Relaxed structures: Pm-3m Sc3InN(100) on P-62m TaN(11-20)

4 cells of Sc3InN(100) on 3 of TaN(11-20), with [001] along [0001]; the film is strained by +1.0% and −2.1% in the plane and +0.6% along its normal. The learned potential PET-MAD placed the film on the substrate, for up to three pairs of terminations. DFT then relaxed up to 6 Å on each side of the interface, with the rest of the substrate held and the rest of the film rigid, and the same atoms of each slab alone.

The interface (12 In, 57 N, 36 Sc and 45 Ta atoms), relaxed in r2SCAN+rVV10:
150
Lattice="8.7149 0 0 0 8.9941 0 0 0 38.4" pbc="T T F"
Ta 0.001 0.013 6.87
Ta 2.905 0.013 6.87
Ta 5.811 0.013 6.87
N 0.002 4.512 7.125
N 2.907 4.512 7.125
N 5.812 4.512 7.125
Ta 1.455 2.999 7.224
Ta 4.36 2.999 7.224
Ta 7.265 2.999 7.224
Ta 1.452 6.022 7.216
Ta 4.357 6.022 7.216
Ta 7.262 6.022 7.216
N 0.003 1.608 8.065
N 2.908 1.608 8.065
N 5.813 1.608 8.065
N 0 7.407 8.06
N 2.905 7.407 8.06
N 5.81 7.407 8.06
Ta 0 4.498 9.501
Ta 2.905 4.498 9.501
Ta 5.81 4.498 9.501
Ta 1.455 1.494 9.664
Ta 4.36 1.494 9.664
Ta 7.265 1.494 9.664
Ta 1.454 7.506 9.664
Ta 4.359 7.506 9.664
Ta 7.264 7.506 9.664
N 0.001 0.003 10.226
N 2.906 0.003 10.226
N 5.811 0.003 10.226
N 0.001 2.785 10.611
N 2.905 2.785 10.611
N 5.811 2.785 10.611
N 0.002 6.211 10.607
N 2.906 6.211 10.607
N 5.811 6.211 10.607
Ta 0 0 12.224
Ta 2.905 0 12.224
Ta 5.81 0 12.224
Ta 1.452 2.998 12.224
Ta 4.357 2.998 12.224
Ta 7.262 2.998 12.224
Ta 1.452 5.996 12.224
Ta 4.357 5.996 12.224
Ta 7.262 5.996 12.224
N 0 4.497 12.781
N 2.905 4.497 12.781
N 5.81 4.497 12.781
N 0 1.766 13.244
N 2.905 1.766 13.244
N 5.81 1.766 13.244
N 0 7.228 13.244
N 2.905 7.228 13.244
N 5.81 7.228 13.244
Ta 1.454 1.496 14.819
Ta 4.356 1.496 14.819
Ta 7.262 1.498 14.816
Ta 0.003 4.499 14.813
Ta 2.905 4.504 14.822
Ta 5.807 4.498 14.813
Ta 1.459 7.491 14.834
Ta 4.351 7.491 14.834
Ta 7.263 7.499 14.817
N -0.001 -0.001 15.39
N 5.811 0 15.39
N 2.905 8.985 15.407
N 0.003 2.733 15.805
N 2.905 2.734 15.811
N 5.807 2.733 15.806
N 0.029 6.268 15.819
N 5.781 6.268 15.819
N 2.905 6.261 15.87
Ta 7.263 6.037 17.323
Ta 5.817 0.017 17.429
Ta 8.709 0.017 17.429
Ta 1.449 2.962 17.392
Ta 4.362 2.961 17.392
Ta 7.263 3.017 17.396
Ta 1.444 6.002 17.451
Ta 4.366 6.002 17.45
Ta 2.905 8.932 17.454
N 2.905 4.493 18.084
N 5.847 4.481 18.054
N 8.679 4.481 18.054
N 2.905 1.747 18.332
N 5.849 1.837 18.385
N 8.677 1.837 18.385
N 5.878 7.186 18.437
N 8.648 7.186 18.437
N 2.905 7.106 18.665
Sc 7.263 0.878 20.03
Sc 7.265 5.654 20.062
Sc 1.089 7.632 20.131
Sc 4.723 7.632 20.132
Sc 0.426 3.213 20.168
Sc 5.386 3.215 20.168
Sc 2.906 5.161 20.17
Sc 2.906 1.209 20.319
N 0.766 0.76 20.631
N 5.047 0.758 20.631
N 0.774 5.348 20.59
N 5.038 5.349 20.59
Sc 0.685 0.858 22.624
Sc 5.128 0.858 22.624
In 7.264 3.131 22.645
Sc 0.718 5.412 22.615
Sc 5.095 5.412 22.616
In 7.264 7.615 22.623
In 2.907 3.147 22.652
In 2.906 7.616 22.706
N 0.727 0.879 24.892
Sc 2.906 0.88 24.893
N 5.084 0.879 24.892
Sc 7.263 0.88 24.893
Sc 0.73 3.127 24.892
Sc 5.087 3.127 24.892
N 0.727 5.376 24.892
Sc 2.906 5.377 24.893
N 5.084 5.376 24.892
Sc 7.263 5.377 24.893
Sc 0.73 7.624 24.892
Sc 5.087 7.624 24.892
Sc 0.731 0.88 27.123
Sc 5.088 0.88 27.123
In 2.907 3.125 27.087
In 7.265 3.125 27.087
Sc 0.731 5.377 27.123
Sc 5.088 5.377 27.123
In 2.907 7.622 27.087
In 7.265 7.622 27.087
N 0.728 0.874 29.341
N 5.086 0.874 29.341
N 0.728 5.371 29.341
N 5.086 5.371 29.341
Sc 2.907 0.876 29.358
Sc 7.265 0.876 29.358
Sc 0.732 3.124 29.358
Sc 5.089 3.124 29.358
Sc 2.907 5.373 29.358
Sc 7.265 5.373 29.358
Sc 0.732 7.621 29.358
Sc 5.089 7.621 29.358
Sc 0.729 0.878 31.536
Sc 5.087 0.878 31.536
In 2.906 3.123 31.454
In 7.264 3.123 31.454
Sc 0.729 5.375 31.536
Sc 5.087 5.375 31.536
In 2.906 7.62 31.454
In 7.264 7.62 31.454

The strained slab of Pm-3m Sc3InN(100) alone (12 In, 12 N and 36 Sc atoms), relaxed in r2SCAN+rVV10:
60
Lattice="8.7149 0 0 0 8.9941 0 0 0 25.6" pbc="T T F"
Sc 2.909 0.874 7.211
Sc 7.267 0.875 7.21
Sc 2.909 5.372 7.21
Sc 7.266 5.371 7.211
Sc 0.731 3.123 7.26
Sc 5.087 3.123 7.261
Sc 0.73 7.62 7.261
Sc 5.088 7.62 7.261
N 0.73 0.873 7.352
N 5.088 0.872 7.352
N 0.73 5.369 7.352
N 5.088 5.369 7.352
Sc 0.73 0.874 9.542
Sc 5.088 0.874 9.542
In 2.909 3.121 9.519
In 7.266 3.122 9.519
Sc 0.73 5.371 9.542
Sc 5.087 5.371 9.542
In 2.909 7.62 9.52
In 7.267 7.619 9.519
N 0.73 0.874 11.767
Sc 2.908 0.875 11.767
N 5.087 0.874 11.767
Sc 7.266 0.875 11.767
Sc 0.733 3.122 11.766
Sc 5.09 3.122 11.766
N 0.73 5.371 11.767
Sc 2.908 5.372 11.767
N 5.087 5.371 11.767
Sc 7.266 5.372 11.767
Sc 0.733 7.619 11.766
Sc 5.09 7.619 11.766
Sc 0.733 0.875 13.998
Sc 5.091 0.875 13.998
In 2.91 3.12 13.962
In 7.268 3.12 13.962
Sc 0.733 5.372 13.998
Sc 5.091 5.372 13.998
In 2.91 7.617 13.962
In 7.268 7.617 13.962
N 0.731 0.869 16.216
Sc 2.91 0.871 16.232
N 5.088 0.869 16.216
Sc 7.268 0.871 16.232
Sc 0.734 3.119 16.232
Sc 5.092 3.119 16.232
N 0.731 5.366 16.216
Sc 2.91 5.368 16.232
N 5.088 5.366 16.216
Sc 7.268 5.368 16.232
Sc 0.734 7.616 16.232
Sc 5.092 7.616 16.232
In 2.909 3.118 18.329
In 7.266 3.118 18.329
In 2.909 7.615 18.329
In 7.266 7.615 18.329
Sc 0.732 0.874 18.411
Sc 5.09 0.874 18.411
Sc 0.732 5.371 18.411
Sc 5.09 5.371 18.411

The interface (12 In, 57 N, 36 Sc and 45 Ta atoms), relaxed in r2SCAN+rVV10:
150
Lattice="8.7149 0 0 0 8.9941 0 0 0 38.4" pbc="T T F"
Ta 0.001 0.013 6.882
Ta 2.905 0.013 6.882
Ta 5.811 0.013 6.882
N 0.002 4.512 7.137
N 2.907 4.512 7.137
N 5.812 4.512 7.137
Ta 1.455 2.999 7.237
Ta 4.36 2.999 7.237
Ta 7.265 2.999 7.237
Ta 1.452 6.022 7.229
Ta 4.357 6.022 7.229
Ta 7.262 6.022 7.229
N 0.003 1.608 8.077
N 2.908 1.608 8.077
N 5.813 1.608 8.077
N 0 7.407 8.072
N 2.905 7.407 8.072
N 5.81 7.407 8.072
Ta 0 4.498 9.514
Ta 2.905 4.498 9.514
Ta 5.81 4.498 9.514
Ta 1.455 1.494 9.676
Ta 4.36 1.494 9.676
Ta 7.265 1.494 9.676
Ta 1.454 7.506 9.676
Ta 4.359 7.506 9.676
Ta 7.264 7.506 9.676
N 0.001 0.003 10.238
N 2.906 0.003 10.238
N 5.811 0.003 10.238
N 0.001 2.785 10.623
N 2.905 2.785 10.623
N 5.811 2.785 10.623
N 0.002 6.211 10.62
N 2.906 6.211 10.62
N 5.811 6.211 10.62
Ta 0 0 12.236
Ta 2.905 0 12.236
Ta 5.81 0 12.236
Ta 1.452 2.998 12.236
Ta 4.357 2.998 12.236
Ta 7.262 2.998 12.236
Ta 1.452 5.996 12.236
Ta 4.357 5.996 12.236
Ta 7.262 5.996 12.236
N 0 4.497 12.793
N 2.905 4.497 12.793
N 5.81 4.497 12.793
N 0 1.766 13.256
N 2.905 1.766 13.256
N 5.81 1.766 13.256
N 0 7.228 13.256
N 2.905 7.228 13.256
N 5.81 7.228 13.256
Ta 1.454 1.486 14.845
Ta 7.261 1.486 14.846
Ta 0 4.478 14.821
Ta 2.909 4.478 14.828
Ta 5.807 4.478 14.828
Ta 1.455 7.494 14.827
Ta 4.358 7.489 14.833
Ta 7.26 7.494 14.827
Ta 4.358 1.493 14.851
N 0 8.985 15.436
N 2.91 8.981 15.432
N 5.806 8.981 15.433
N -0.001 2.712 15.834
N 2.913 2.718 15.846
N 5.804 2.718 15.848
N -0.001 6.26 15.794
N 2.916 6.253 15.806
N 5.8 6.252 15.807
Ta 1.442 5.974 17.349
Ta 1.444 2.957 17.419
Ta 7.273 2.956 17.424
Ta 4.357 5.958 17.414
Ta 7.273 5.973 17.352
Ta 4.357 2.943 17.487
Ta 2.914 8.91 17.489
Ta 5.801 8.908 17.491
Ta 0.002 8.953 17.499
N 0 4.457 18.007
N 2.865 4.498 18.025
N 5.849 4.499 18.028
N 5.837 1.749 18.354
N 0.007 1.768 18.421
N 2.875 1.751 18.355
N 0.003 7.098 18.401
N 2.888 7.084 18.407
N 5.827 7.082 18.408
Sc 1.974 1.501 20.204
Sc 6.686 1.506 20.22
Sc 2.325 6.015 20.188
Sc 6.342 6.001 20.191
In 8.692 3.878 20.395
In 4.335 8.37 20.424
In 8.687 8.147 20.49
In 4.33 3.719 20.587
Sc 4.332 1.505 22.534
Sc 2.117 3.74 22.53
Sc 6.548 3.741 22.534
Sc 4.332 5.986 22.549
Sc 8.69 6.006 22.544
Sc 2.169 8.227 22.532
Sc 6.497 8.226 22.532
N 2.137 1.491 22.604
N 6.529 1.492 22.605
Sc 8.691 1.465 22.602
N 2.16 5.991 22.591
N 6.504 5.989 22.592
Sc 2.161 1.487 24.782
Sc 6.504 1.487 24.782
In 4.333 3.734 24.791
In 8.691 3.739 24.791
Sc 2.155 5.976 24.777
Sc 6.51 5.976 24.777
In 4.333 8.235 24.794
In 8.691 8.225 24.796
N 2.153 1.485 27.012
Sc 4.332 1.486 27.012
N 6.511 1.485 27.012
Sc 8.69 1.486 27.012
Sc 2.156 3.733 27.011
Sc 6.514 3.733 27.011
N 2.153 5.982 27.012
Sc 4.332 5.983 27.012
N 6.511 5.982 27.012
Sc 8.69 5.983 27.012
Sc 2.156 8.23 27.011
Sc 6.514 8.23 27.011
Sc 2.157 1.486 29.246
Sc 6.514 1.486 29.246
Sc 2.157 5.983 29.246
Sc 6.514 5.983 29.246
In 4.335 3.731 29.266
In 8.693 3.731 29.266
In 4.335 8.228 29.266
In 8.693 8.228 29.266
N 2.152 1.475 31.431
N 6.51 1.475 31.431
N 2.152 5.972 31.431
N 6.51 5.972 31.431
Sc 2.153 3.731 31.526
Sc 6.51 3.731 31.526
Sc 2.153 8.228 31.526
Sc 6.51 8.228 31.526
Sc 4.332 1.48 31.585
Sc 8.689 1.48 31.585
Sc 4.332 5.977 31.585
Sc 8.689 5.977 31.585

The strained slab of Pm-3m Sc3InN(100) alone (12 In, 12 N and 36 Sc atoms), relaxed in r2SCAN+rVV10:
60
Lattice="8.7149 0 0 0 8.9941 0 0 0 25.6" pbc="T T F"
Sc 2.16 1.175 7.143
Sc 6.518 1.175 7.143
Sc 2.16 5.672 7.143
Sc 6.518 5.672 7.143
In 4.339 3.423 7.264
In 8.697 3.423 7.264
In 4.339 7.92 7.264
In 8.697 7.92 7.264
Sc 4.339 1.175 9.347
Sc 8.696 1.175 9.347
Sc 4.339 5.672 9.347
Sc 8.696 5.672 9.347
N 2.16 1.175 9.375
N 6.518 1.175 9.375
Sc 2.16 3.424 9.359
Sc 6.517 3.424 9.359
N 2.16 5.672 9.375
N 6.518 5.672 9.375
Sc 2.16 7.92 9.359
Sc 6.517 7.92 9.359
Sc 2.16 1.175 11.603
Sc 6.518 1.175 11.603
In 4.339 3.424 11.62
In 8.697 3.424 11.62
Sc 2.16 5.672 11.603
Sc 6.518 5.672 11.603
In 4.339 7.921 11.62
In 8.697 7.921 11.62
N 2.159 1.176 13.836
Sc 4.338 1.177 13.837
N 6.517 1.176 13.836
Sc 8.695 1.177 13.837
Sc 2.162 3.424 13.836
Sc 6.52 3.424 13.836
N 2.159 5.673 13.836
Sc 4.338 5.674 13.837
N 6.517 5.673 13.836
Sc 8.695 5.674 13.837
Sc 2.162 7.921 13.836
Sc 6.52 7.921 13.836
Sc 2.163 1.177 16.07
Sc 6.52 1.177 16.07
In 4.341 3.422 16.09
In 8.699 3.422 16.09
Sc 2.163 5.674 16.07
Sc 6.52 5.674 16.07
In 4.341 7.919 16.09
In 8.699 7.919 16.09
N 2.158 1.166 18.256
N 6.516 1.166 18.256
N 2.158 5.663 18.256
N 6.516 5.663 18.256
Sc 4.338 1.171 18.409
Sc 8.695 1.171 18.409
Sc 2.159 3.422 18.351
Sc 6.516 3.422 18.351
Sc 4.338 5.668 18.409
Sc 8.695 5.668 18.409
Sc 2.159 7.919 18.351
Sc 6.516 7.919 18.351
